Relaxed structures: R-3m CuInO2(11-20) on Pm-3m PbTiO3(110)

2 cells of CuInO2(11-20) on 3 of PbTiO3(110), with [2-201] along [1-11]; the film is strained by +3.1% and −4.0% in the plane and +1.2% along its normal. The learned potential PET-MAD placed the film on the substrate, for up to three pairs of terminations. DFT then relaxed up to 6 Å on each side of the interface, with the rest of the substrate held and the rest of the film rigid, and the same atoms of each slab alone.

The interface (28 Cu, 28 In, 119 O, 21 Pb and 21 Ti atoms), relaxed in r2SCAN+rVV10:
217
Lattice="3.9296 5.5573 0 -7.8592 5.5573 0 0 0 56" pbc="T T F"
O -1.952 3.833 6.8
O 1.977 3.833 6.8
O -1.952 9.391 6.8
Pb -3.912 4.952 7.259
Pb 0.018 4.952 7.259
Pb -3.912 10.509 7.259
O -3.921 2.857 8.255
O 0.009 2.857 8.255
O -3.921 8.415 8.255
Ti -1.95 2.837 8.434
Ti 1.98 2.837 8.434
Ti -1.95 8.394 8.434
O -5.886 6.783 9.41
O -1.956 6.783 9.41
O 1.974 6.783 9.41
O -1.967 4.083 9.707
O 1.962 4.083 9.707
O -1.967 9.64 9.707
Ti -5.807 5.706 10.91
Ti -1.877 5.706 10.91
Ti 2.053 5.706 10.91
O -3.938 5.512 11.049
O -0.008 5.512 11.049
O -3.938 11.069 11.049
Pb -3.885 3.034 11.126
Pb 0.045 3.034 11.126
Pb -3.885 8.591 11.126
O -1.965 1.389 12.369
O -5.894 4.168 12.369
O -1.965 4.168 12.369
O 1.965 4.168 12.369
O -5.894 6.947 12.369
O -1.965 6.947 12.369
Pb 0 0 13.758
O -3.93 2.779 13.758
Ti -1.965 2.779 13.758
O 0 2.779 13.758
Ti 1.965 2.779 13.758
Pb -3.93 5.557 13.758
Pb 0 5.557 13.758
O -3.93 8.336 13.758
Ti -1.965 8.336 13.758
O -1.965 1.389 15.147
O -5.894 4.168 15.147
O -1.965 4.168 15.147
O 1.965 4.168 15.147
O -5.894 6.947 15.147
O -1.965 6.947 15.147
O 0 0 16.537
Pb -3.93 2.779 16.537
Pb 0 2.779 16.537
Ti -5.894 5.557 16.537
O -3.93 5.557 16.537
Ti -1.965 5.557 16.537
O 0 5.557 16.537
Ti 1.965 5.557 16.537
Pb -3.93 8.336 16.537
O -1.965 1.389 17.926
O -5.894 4.168 17.926
O -1.965 4.168 17.926
O 1.965 4.168 17.926
O -5.894 6.947 17.926
O -1.965 6.947 17.926
Pb 0 0 19.315
O -3.93 2.779 19.315
Ti -1.965 2.779 19.315
O 0 2.779 19.315
Ti 1.965 2.779 19.315
Pb -3.93 5.557 19.315
Pb 0 5.557 19.315
O -3.93 8.336 19.315
Ti -1.965 8.336 19.315
O -1.92 4.096 20.682
O 2 4.155 20.682
O -1.912 6.913 20.703
O -5.878 6.961 20.735
O -1.953 9.689 20.711
O 1.984 6.908 20.759
O -3.908 5.467 21.93
Pb -0.126 2.903 21.96
Pb -4.013 2.967 21.964
Pb -3.98 8.447 22.034
O 0.005 5.45 22.131
O -7.767 5.513 22.136
Ti 1.845 5.562 22.116
Ti -5.904 5.662 22.126
Ti -2.047 5.694 22.202
O 2.162 3.989 23.347
O -2.074 4.072 23.396
O -5.784 4.151 23.502
O -5.687 6.857 23.592
O -2.107 6.888 23.559
O 2.054 6.641 23.666
O -0.012 2.668 24.641
Ti -2.121 2.761 24.637
Ti 1.742 2.783 24.762
Pb 3.731 5.42 24.791
O 0.013 7.859 24.78
Ti -1.881 8.515 24.846
O -3.714 8.429 25.282
Pb -4.07 5.89 25.445
Pb -0.193 5.464 25.528
O 1.824 4.4 25.891
O -1.939 3.454 26.279
O -5.267 3.889 26.33
O -5.761 7.293 26.503
Cu -7.074 6.434 27.432
In -3.586 3.279 27.563
O 0.126 6.66 27.611
In -5.079 9.093 27.56
O -3.323 5.529 27.698
Cu -1.626 6.171 27.941
O 3.333 5.503 28.079
Cu -0.495 3.356 29.125
O 1.224 3.926 29.058
In 1.566 6.113 29.147
O -2.197 2.731 29.218
O -4.259 8.047 29.196
O -4.831 3.773 29.29
In -4.616 5.922 29.266
Cu -2.525 8.557 29.31
Cu -1.553 6.03 30.774
O 0.16 6.601 30.803
In -5.54 8.799 30.843
In -3.496 3.219 30.878
O -3.254 5.413 30.881
O 2.633 5.382 30.936
O -5.809 6.62 30.881
Cu -7.476 5.983 30.965
O -2.295 2.606 32.529
Cu -0.608 3.22 32.528
O -4.811 3.82 32.528
O 1.083 3.82 32.528
In -4.534 5.992 32.529
In 1.361 5.992 32.529
O -4.26 8.163 32.529
Cu -2.573 8.777 32.528
In -3.551 3.213 34.199
O -3.278 5.384 34.199
O 2.617 5.384 34.199
Cu -7.485 5.998 34.198
Cu -1.591 5.998 34.198
O -5.794 6.599 34.198
O 0.101 6.599 34.198
In -5.516 8.77 34.199
O -2.295 2.606 35.869
Cu -0.608 3.22 35.868
O -4.811 3.82 35.868
O 1.083 3.82 35.868
In -4.534 5.992 35.869
In 1.361 5.992 35.869
O -4.26 8.163 35.869
Cu -2.573 8.777 35.868
In -3.551 3.213 37.539
O -3.278 5.384 37.539
O 2.617 5.384 37.539
Cu -7.485 5.998 37.538
Cu -1.591 5.998 37.538
O -5.794 6.599 37.538
O 0.101 6.599 37.538
In -5.516 8.77 37.539
O -2.295 2.606 39.209
Cu -0.608 3.22 39.208
O -4.811 3.82 39.208
O 1.083 3.82 39.208
In -4.534 5.992 39.209
In 1.361 5.992 39.209
O -4.26 8.163 39.209
Cu -2.573 8.777 39.208
In -3.551 3.213 40.879
O -3.278 5.384 40.879
O 2.617 5.384 40.879
Cu -7.485 5.998 40.877
Cu -1.591 5.998 40.877
O -5.794 6.599 40.878
O 0.101 6.599 40.878
In -5.516 8.77 40.879
O -2.295 2.606 42.549
Cu -0.608 3.22 42.547
O -4.811 3.82 42.548
O 1.083 3.82 42.548
In -4.534 5.992 42.549
In 1.361 5.992 42.549
O -4.26 8.163 42.549
Cu -2.573 8.777 42.547
In -3.551 3.213 44.218
O -3.278 5.384 44.219
O 2.617 5.384 44.219
Cu -7.485 5.998 44.217
Cu -1.591 5.998 44.217
O -5.794 6.599 44.218
O 0.101 6.599 44.218
In -5.516 8.77 44.218
In -4.535 5.992 45.846
In 1.359 5.992 45.846
O -2.3 2.618 45.894
Cu -0.607 3.214 45.886
O -4.807 3.807 45.892
O 1.087 3.806 45.892
O -4.264 8.175 45.894
Cu -2.571 8.771 45.886
Cu -7.485 5.992 47.407
Cu -1.59 5.992 47.407
O -3.25 5.357 47.469
O 2.644 5.357 47.469
O -5.824 6.621 47.468
O 0.071 6.621 47.468
In -3.553 3.211 47.644
In -5.518 8.768 47.644
Cu -0.613 3.213 49.126
In -4.537 5.989 49.058
In 1.358 5.989 49.058
Cu -2.578 8.771 49.126
O -2.25 2.433 49.216
O -4.867 3.986 49.204
O 1.027 3.986 49.204
O -4.214 7.99 49.216

The strained slab of R-3m CuInO2(11-20) alone (28 Cu, 28 In and 56 O atoms), relaxed in r2SCAN+rVV10:
112
Lattice="3.9296 5.5573 0 -7.8592 5.5573 0 0 0 35.84" pbc="T T F"
O -3.231 5.189 7.075
O 2.663 5.189 7.075
O -5.857 6.749 7.078
O 0.037 6.749 7.078
Cu -7.491 5.969 7.162
Cu -1.597 5.969 7.162
In -3.561 3.19 7.25
In -5.526 8.747 7.25
In -4.543 5.969 8.657
In 1.352 5.969 8.657
O -2.272 2.558 8.816
O -4.848 3.823 8.817
O 1.046 3.823 8.817
O -4.237 8.115 8.816
Cu -0.613 3.191 8.873
Cu -2.578 8.748 8.873
O -3.289 5.372 10.392
O 2.606 5.372 10.392
Cu -7.488 5.969 10.39
Cu -1.594 5.968 10.39
O -5.794 6.566 10.393
O 0.101 6.566 10.393
In -3.56 3.191 10.453
In -5.525 8.748 10.453
O -2.301 2.584 12.075
Cu -0.614 3.198 12.074
O -4.817 3.798 12.075
O 1.077 3.798 12.075
In -4.54 5.97 12.075
In 1.355 5.97 12.075
O -4.266 8.141 12.075
Cu -2.579 8.755 12.074
In -3.557 3.192 13.745
O -3.284 5.362 13.745
O 2.611 5.362 13.745
Cu -7.491 5.976 13.744
Cu -1.597 5.976 13.744
O -5.8 6.577 13.744
O 0.095 6.577 13.744
In -5.522 8.749 13.745
O -2.301 2.584 15.415
Cu -0.614 3.198 15.414
O -4.817 3.798 15.414
O 1.077 3.798 15.414
In -4.54 5.97 15.415
In 1.355 5.97 15.415
O -4.266 8.141 15.415
Cu -2.579 8.755 15.414
In -3.557 3.192 17.085
O -3.284 5.362 17.085
O 2.611 5.362 17.085
Cu -7.491 5.976 17.084
Cu -1.597 5.976 17.084
O -5.8 6.577 17.084
O 0.095 6.577 17.084
In -5.522 8.749 17.085
O -2.301 2.584 18.755
Cu -0.614 3.198 18.754
O -4.817 3.798 18.754
O 1.077 3.798 18.754
In -4.54 5.97 18.755
In 1.355 5.97 18.755
O -4.266 8.141 18.755
Cu -2.579 8.755 18.754
In -3.557 3.192 20.425
O -3.284 5.362 20.425
O 2.611 5.362 20.425
Cu -7.491 5.976 20.424
Cu -1.597 5.976 20.424
O -5.8 6.577 20.424
O 0.095 6.577 20.424
In -5.522 8.749 20.425
O -2.301 2.584 22.095
Cu -0.614 3.198 22.093
O -4.817 3.798 22.094
O 1.077 3.798 22.094
In -4.54 5.97 22.095
In 1.355 5.97 22.095
O -4.266 8.141 22.095
Cu -2.579 8.755 22.093
In -3.557 3.192 23.765
O -3.284 5.362 23.765
O 2.611 5.362 23.765
Cu -7.491 5.976 23.764
Cu -1.597 5.976 23.764
O -5.8 6.577 23.764
O 0.095 6.577 23.764
In -5.522 8.749 23.765
O -2.306 2.596 25.439
Cu -0.613 3.192 25.432
O -4.813 3.785 25.438
O 1.081 3.785 25.438
In -4.541 5.97 25.392
In 1.353 5.97 25.392
O -4.27 8.153 25.439
Cu -2.577 8.749 25.432
O -3.256 5.335 27.016
O 2.638 5.335 27.016
Cu -7.491 5.97 26.953
Cu -1.596 5.97 26.953
O -5.83 6.599 27.014
O 0.065 6.599 27.014
In -3.559 3.189 27.19
In -5.524 8.746 27.19
In -4.543 5.968 28.604
In 1.352 5.968 28.604
Cu -0.619 3.192 28.672
Cu -2.584 8.749 28.672
O -2.256 2.411 28.762
O -4.873 3.965 28.751
O 1.021 3.965 28.751
O -4.221 7.968 28.762
